Relaxed structures: Li2HfBr6

In Li2HfBr6, every Br atom was replaced by Cl or I. Each began in the structure of Li2HfBr6, and the atoms and the lattice relaxed within its symmetry.

Li2HfBr6 (P-31m), relaxed in rVV10 (our DFT code):
{"group": "P-31m", "cell": {"a": 6.68, "c": 6.218}, "sites": [["Br", "6k", 0, 0.3238, 0.2458], ["Hf", "1a", 0, 0, 0], ["Li", "2c", "1/3", "2/3", 0]]}

Li2HfBr6 (P-31m), relaxed in LDA (Quantum ESPRESSO):
{"group": "P-31m", "cell": {"a": 6.468, "c": 6.058}, "sites": [["Br", "6k", 0, 0.3261, 0.2474], ["Hf", "1a", 0, 0, 0], ["Li", "2c", "1/3", "2/3", 0]]}

Li2HfBr6 (P-31m), relaxed in r2SCAN+rVV10 (VASP):
{"group": "P-31m", "cell": {"a": 6.616, "c": 6.245}, "sites": [["Br", "6k", 0, 0.3221, 0.241], ["Hf", "1a", 0, 0, 0], ["Li", "2c", "1/3", "2/3", 0]]}

Li2HfCl6 (P-31m), relaxed in HSE06+D3 (VASP):
{"group": "P-31m", "cell": {"a": 6.311, "c": 6.032}, "sites": [["Cl", "6k", 0, 0.3194, 0.2292], ["Hf", "1a", 0, 0, 0], ["Li", "2c", "1/3", "2/3", 0]]}

Li2HfCl6 (P-31m), relaxed in rVV10 (our DFT code):
{"group": "P-31m", "cell": {"a": 6.323, "c": 5.816}, "sites": [["Cl", "6k", 0, 0.3237, 0.2412], ["Hf", "1a", 0, 0, 0], ["Li", "2c", "1/3", "2/3", 0]]}

Li2HfCl6 (P-31m), relaxed in r2SCAN+D3(BJ) (our DFT code):
{"group": "P-31m", "cell": {"a": 6.284, "c": 5.864}, "sites": [["Cl", "6k", 0, 0.322, 0.2368], ["Hf", "1a", 0, 0, 0], ["Li", "2c", "1/3", "2/3", 0]]}

Li2HfCl6 (P-31m), relaxed in LDA (SIESTA):
{"group": "P-31m", "cell": {"a": 6.126, "c": 5.609}, "sites": [["Cl", "6k", 0, 0.3247, 0.2475], ["Hf", "1a", 0, 0, 0], ["Li", "2c", "1/3", "2/3", 0]]}

Li2HfI6 (P-31m), relaxed in rVV10 (our DFT code):
{"group": "P-31m", "cell": {"a": 7.225, "c": 6.768}, "sites": [["Hf", "1a", 0, 0, 0], ["I", "6k", 0, 0.3241, 0.249], ["Li", "2c", "1/3", "2/3", 0]]}

Li2HfI6 (P-31m), relaxed in r2SCAN+D3(BJ) (our DFT code):
{"group": "P-31m", "cell": {"a": 7.196, "c": 6.853}, "sites": [["Hf", "1a", 0, 0, 0], ["I", "6k", 0, 0.3217, 0.2427], ["Li", "2c", "1/3", "2/3", 0]]}

Li2HfI6 (P-31m), relaxed in LDA (Quantum ESPRESSO):
{"group": "P-31m", "cell": {"a": 6.995, "c": 6.582}, "sites": [["Hf", "1a", 0, 0, 0], ["I", "6k", 0, 0.3262, 0.2506], ["Li", "2c", "1/3", "2/3", 0]]}

Li2HfI6 (P-31m), relaxed in r2SCAN+rVV10 (VASP):
{"group": "P-31m", "cell": {"a": 7.178, "c": 6.827}, "sites": [["Hf", "1a", 0, 0, 0], ["I", "6k", 0, 0.322, 0.2434], ["Li", "2c", "1/3", "2/3", 0]]}

Li2HfCl6 (P-31m), held on the lattice of Li2HfBr6, relaxed in HSE06+D3 (VASP):
{"group": "P-31m", "cell": {"a": 6.666, "c": 6.451}, "sites": [["Cl", "6k", 0, 0.3083, 0.2096], ["Hf", "1a", 0, 0, 0], ["Li", "2c", "1/3", "2/3", 0]]}

Li2HfCl6 (P-31m), held on the lattice of Li2HfBr6, relaxed in rVV10 (our DFT code):
{"group": "P-31m", "cell": {"a": 6.68, "c": 6.218}, "sites": [["Cl", "6k", 0, 0.3125, 0.2207], ["Hf", "1a", 0, 0, 0], ["Li", "2c", "1/3", "2/3", 0]]}

Li2HfCl6 (P-31m), held on the lattice of Li2HfBr6, relaxed in r2SCAN+D3(BJ) (our DFT code):
{"group": "P-31m", "cell": {"a": 6.636, "c": 6.269}, "sites": [["Cl", "6k", 0, 0.3109, 0.2167], ["Hf", "1a", 0, 0, 0], ["Li", "2c", "1/3", "2/3", 0]]}

Li2HfCl6 (P-31m), held on the lattice of Li2HfBr6, relaxed in LDA (SIESTA):
{"group": "P-31m", "cell": {"a": 6.457, "c": 6.005}, "sites": [["Cl", "6k", 0, 0.3138, 0.2262], ["Hf", "1a", 0, 0, 0], ["Li", "2c", "1/3", "2/3", 0]]}
